Relaxed surfaces of SiVTc2 (P4/mmm)

Miller indices refer to the conventional cell with roughly a = 3.0 Å, c = 6.0 Å. A slab's termination, or an adsorbate's site, needn't be the most stable one. Unless it was free, the lattice is the bulk crystal's, which may come from another functional.

A (001) slab (6 Si, 12 Tc and 6 V atoms), relaxed in PBEsol:
24
Lattice="4.2292 0 0 0 4.2292 0 0 0 32.0617" pbc="T T F"
Si 0 0 7.621
Tc 2.115 0 8.774
Tc 0 2.115 8.774
V 2.115 2.115 10.163
V 0 0 10.268
Tc 2.115 0 11.695
Tc 0 2.115 11.695
Si 0 0 13.131
Si 2.115 2.115 13.131
Tc 2.115 0 14.545
Tc 0 2.115 14.545
V 0 0 16.033
V 2.115 2.115 16.029
Tc 2.115 0 17.517
Tc 0 2.115 17.517
Si 0 0 18.93
Si 2.115 2.115 18.93
Tc 2.115 0 20.367
Tc 0 2.115 20.367
V 2.115 2.115 21.793
V 0 0 21.899
Tc 2.115 0 23.288
Tc 0 2.115 23.288
Si 2.115 2.115 24.441

A (001) slab (3 Si, 6 Tc and 3 V atoms), relaxed in PBEsol with the first 6 atoms held:
12
Lattice="2.9905 0 0 0 2.9905 0 0 0 30.6315" pbc="T T F"
Tc 1.495 1.495 11.684
Si 0 0 13.114
Tc 1.495 1.495 14.544
V 0 0 16.031
Tc 1.495 1.495 17.518
Si 0 0 18.948
Si 0 0 7.484
Tc 1.495 1.495 8.674
V 0 0 10.221
Tc 1.495 1.495 20.357
V 0 0 21.913
Tc 1.495 1.495 23.224

A (110) slab (7 Si, 14 Tc and 7 V atoms), relaxed in PBEsol:
28
Lattice="4.2292 0 0 0 5.8339 0 0 0 27.2476" pbc="T T F"
Si 0 0 7.192
V 0 2.917 7.286
Tc 2.115 1.42 7.389
Tc 2.115 4.414 7.389
Tc 0 1.441 9.376
V 2.115 2.917 9.351
Tc 0 4.393 9.376
Si 2.115 0 9.463
Si 0 0 11.522
Tc 2.115 1.437 11.511
V 0 2.917 11.496
Tc 2.115 4.397 11.511
Si 2.115 0 13.624
Tc 0 1.432 13.624
V 2.115 2.917 13.624
Tc 0 4.401 13.624
Si 0 0 15.726
Tc 2.115 1.437 15.737
Tc 2.115 4.397 15.737
V 0 2.917 15.752
Si 2.115 0 17.784
Tc 0 1.441 17.872
V 2.115 2.917 17.897
Tc 0 4.393 17.872
Tc 2.115 1.42 19.858
Tc 2.115 4.414 19.858
V 0 2.917 19.961
Si 0 0 20.055

A (102) slab (7 Si, 14 Tc and 7 V atoms), relaxed in PBEsol:
28
Lattice="2.9905 0 0 0 8.355 0 0 0 27.1292" pbc="T T F"
Tc 1.495 4.156 7.336
Si 0 6.24 7.338
Tc 1.495 8.282 7.287
V 0 2.085 7.417
V 0 8.212 9.306
Tc 1.495 1.987 9.37
Si 0 4.083 9.395
Tc 1.495 6.113 9.404
Tc 1.495 3.986 11.437
Si 0 1.934 11.506
V 0 6.139 11.491
Tc 1.495 8.243 11.479
Tc 1.495 1.866 13.557
V 0 3.97 13.565
Tc 1.495 6.073 13.572
Si 0 8.147 13.565
V 0 1.8 15.638
Si 0 6.005 15.624
Tc 1.495 3.953 15.692
Tc 1.495 8.051 15.65
Tc 1.495 1.826 17.725
Si 0 3.856 17.734
Tc 1.495 5.952 17.759
V 0 8.082 17.823
V 0 5.854 19.712
Si 0 1.699 19.791
Tc 1.495 3.783 19.793
Tc 1.495 8.012 19.843

A (103) slab (14 Si, 28 Tc and 14 V atoms), relaxed in PBEsol:
56
Lattice="5.981 0 0 0 10.7015 0 0 0 25.9719" pbc="T T F"
Si 0 0.351 7.492
Tc 1.565 2.223 7.754
Tc 4.416 2.223 7.754
V 0 4.041 8.145
V 2.991 4.235 8.225
Tc 1.474 6.17 8.577
Tc 4.507 6.17 8.577
Si 2.991 8.178 8.936
Si 0 8.208 8.954
Tc 1.525 10.196 9.213
Tc 4.456 10.196 9.213
V 0 1.642 9.731
V 2.991 1.605 9.715
Tc 1.496 3.692 10.171
Tc 4.485 3.692 10.171
Si 0 5.709 10.592
Si 2.991 5.711 10.587
Tc 1.5 7.721 10.948
Tc 4.481 7.721 10.948
V 0 9.781 11.243
V 2.991 9.78 11.318
Tc 1.494 1.15 11.754
Tc 4.487 1.15 11.754
Si 0 3.18 12.216
Si 2.991 3.179 12.225
Tc 1.498 5.198 12.581
Tc 4.483 5.198 12.581
V 0 7.287 12.962
V 2.991 7.268 13.01
Tc 1.492 9.357 13.391
Tc 4.489 9.357 13.391
Si 0 0.674 13.747
Si 2.991 0.674 13.756
Tc 1.496 2.704 14.218
Tc 4.485 2.704 14.218
V 0 4.775 14.654
V 2.991 4.774 14.729
Tc 1.49 6.834 15.024
Tc 4.491 6.834 15.024
Si 0 8.844 15.385
Si 2.991 8.846 15.379
Tc 1.495 0.162 15.801
Tc 4.486 0.162 15.801
V 2.991 2.211 16.24
V 0 2.249 16.257
Tc 1.466 4.359 16.759
Tc 4.515 4.359 16.759
Si 2.991 6.347 17.018
Si 0 6.377 17.036
Tc 1.516 8.385 17.394
Tc 4.465 8.385 17.394
V 0 10.32 17.747
V 2.991 10.514 17.827
Tc 1.425 1.631 18.218
Tc 4.556 1.631 18.218
Si 2.991 3.502 18.48
